Relaxed structures: In0.5Al0.125Ga0.375P/Zn0.5625Mg0.4375Se on Ge(110)

Each layer is strained to the substrate's lattice, and an alloy is one quasirandom cell.

Bulk In0.5Al0.125Ga0.375P, strained in its (110) plane (2 Al, 6 Ga, 8 In and 16 P atoms), relaxed in r2SCAN+rVV10:
32
Lattice="7.9903 0 0 0 11.3 0 0 0 8.0097" pbc="T T T"
P 5.886 4.24 0.897
P 1.994 9.77 0.894
P 2.109 4.355 1.003
Ga 4.035 5.694 0.966
In 7.957 5.706 0.964
P 5.987 9.66 1.003
In 4.029 11.248 0.962
In 7.948 11.248 0.959
P 0.004 1.411 3
In 2.04 2.881 3.042
In 5.955 2.878 3.04
P 4.101 6.955 3.002
In 2.029 8.424 3.04
Ga 5.955 8.409 3.035
P 3.997 1.29 3.112
P 7.881 7.058 3.11
P 1.999 4.469 5.006
Ga 4.032 5.704 5.037
Al 7.958 5.713 5.04
P 5.882 9.769 5.008
Al 4.029 11.244 5.041
In 7.95 11.248 5.043
P 5.993 4.351 5.117
P 2.102 9.884 5.122
P 4.105 1.412 6.895
P 0.004 7.167 6.899
P 7.88 1.534 7.006
In 2.035 2.884 6.972
Ga 5.952 2.883 6.976
P 4 7.06 7.006
Ga 2.034 8.43 6.978
Ga 5.963 8.42 6.979

A superlattice of the two layers (4 Al, 12 Ga, 16 In, 14 Mg, 32 P, 32 Se and 18 Zn atoms), relaxed in r2SCAN:
128
Lattice="7.9903 0 0 0 11.3 0 0 0 32.6503" pbc="T T T"
P 2.101 4.316 0.943
P 1.98 9.761 0.901
P 5.881 4.282 0.953
In 7.973 5.654 1.112
P 5.991 9.695 1.109
In 4.003 11.195 1.139
In 7.964 11.217 1.079
Ga 4.005 5.642 1.154
P 0 1.487 3.026
In 5.947 2.947 3.092
In 2.035 2.955 3.055
P 4.085 7.012 3.089
In 2.019 8.48 3.083
Ga 5.95 8.468 3.117
P 3.985 1.361 3.189
P 7.879 7.116 3.174
In 7.942 0.006 5.071
P 1.992 4.511 5.053
Ga 4.02 5.751 5.108
Al 7.956 5.763 5.104
P 5.876 9.822 5.084
Al 4.023 11.299 5.111
P 5.987 4.401 5.181
P 2.094 9.941 5.169
P 4.102 1.458 6.969
In 2.027 2.924 7.022
Ga 5.95 2.931 7.035
P 0 7.213 6.966
Ga 2.025 8.487 7.03
Ga 5.962 8.471 7.044
P 7.874 1.574 7.053
P 3.993 7.117 7.06
In 7.95 0 9.03
P 5.884 4.291 8.961
Ga 4.032 5.744 9.015
In 7.961 5.749 9.044
P 1.993 9.816 8.965
P 2.111 4.398 9.066
P 5.99 9.708 9.071
In 4.027 11.295 9.05
P 4.104 6.986 11.045
P 0.007 1.475 11.069
In 2.045 2.941 11.118
In 5.955 2.933 11.102
Ga 5.963 8.442 11.084
In 2.031 8.459 11.107
P 3.998 1.342 11.198
P 7.886 7.085 11.204
P 5.898 9.834 13.022
In 7.953 0.011 13.113
P 2.007 4.504 13.116
Ga 4.037 5.758 13.087
Al 4.034 11.297 13.132
P 6 4.38 13.198
Al 7.966 5.754 13.155
P 2.093 9.951 13.169
Ga 5.981 8.433 14.922
P 4.109 1.399 15.036
In 2.016 2.818 14.998
Ga 5.994 2.816 14.975
P 3.996 7.153 14.984
Ga 2.016 8.45 14.965
P 0.007 7.165 15.055
P 7.894 1.467 15.164
Zn 4.013 0.035 16.926
Zn 7.986 5.787 16.944
Zn 7.979 0.027 16.988
Se 6.051 4.241 16.999
Mg 3.997 5.726 17.014
Se 5.997 9.842 16.997
Se 2 9.869 17.028
Se 1.931 4.272 17.198
Se 3.95 1.352 19.012
Zn 6.03 8.478 19.044
Se 0.055 1.255 19.129
Zn 1.963 2.756 19.12
Mg 6.036 2.783 19.078
Se 7.988 7.023 19.089
Se 3.998 7.148 19.098
Zn 1.961 8.481 19.08
Se 1.957 4.157 21.124
Zn 0.027 5.65 21.135
Se 6.042 9.824 21.075
Mg 3.971 11.257 21.13
Se 6.038 4.229 21.153
Mg 3.974 5.683 21.152
Se 1.947 9.752 21.177
Zn 0.026 11.222 21.173
Mg 6.022 2.787 23.24
Se 0.057 6.953 23.234
Mg 6.036 8.489 23.235
Se 7.986 1.21 23.257
Se 3.998 1.287 23.289
Mg 1.966 2.773 23.261
Se 3.957 7.067 23.26
Zn 1.97 8.451 23.258
Se 6.042 4.245 25.301
Zn 0.025 5.655 25.319
Se 1.992 9.799 25.319
Zn 0.021 11.228 25.346
Zn 3.973 11.232 25.324
Se 1.95 4.178 25.373
Mg 3.976 5.686 25.368
Se 5.997 9.86 25.385
Se 3.948 1.354 27.311
Se 0.056 1.267 27.392
Zn 1.969 2.763 27.354
Mg 6.029 2.792 27.36
Se 0.003 7.027 27.354
Se 3.998 7.131 27.44
Zn 1.969 8.471 27.388
Zn 6.025 8.474 27.394
Se 1.958 4.154 29.361
Se 6.032 4.238 29.432
Zn 0.029 5.634 29.381
Se 6.04 9.808 29.434
Zn 0.032 11.204 29.431
Mg 3.97 11.242 29.413
Mg 3.965 5.676 29.507
Se 1.956 9.731 29.486
Se 0.056 6.981 31.442
Se 3.999 1.322 31.546
Se 7.982 1.308 31.462
Mg 1.996 2.869 31.561
Mg 5.99 2.87 31.562
Zn 1.982 8.474 31.625
Mg 6.003 8.46 31.599
Se 3.942 6.989 31.694
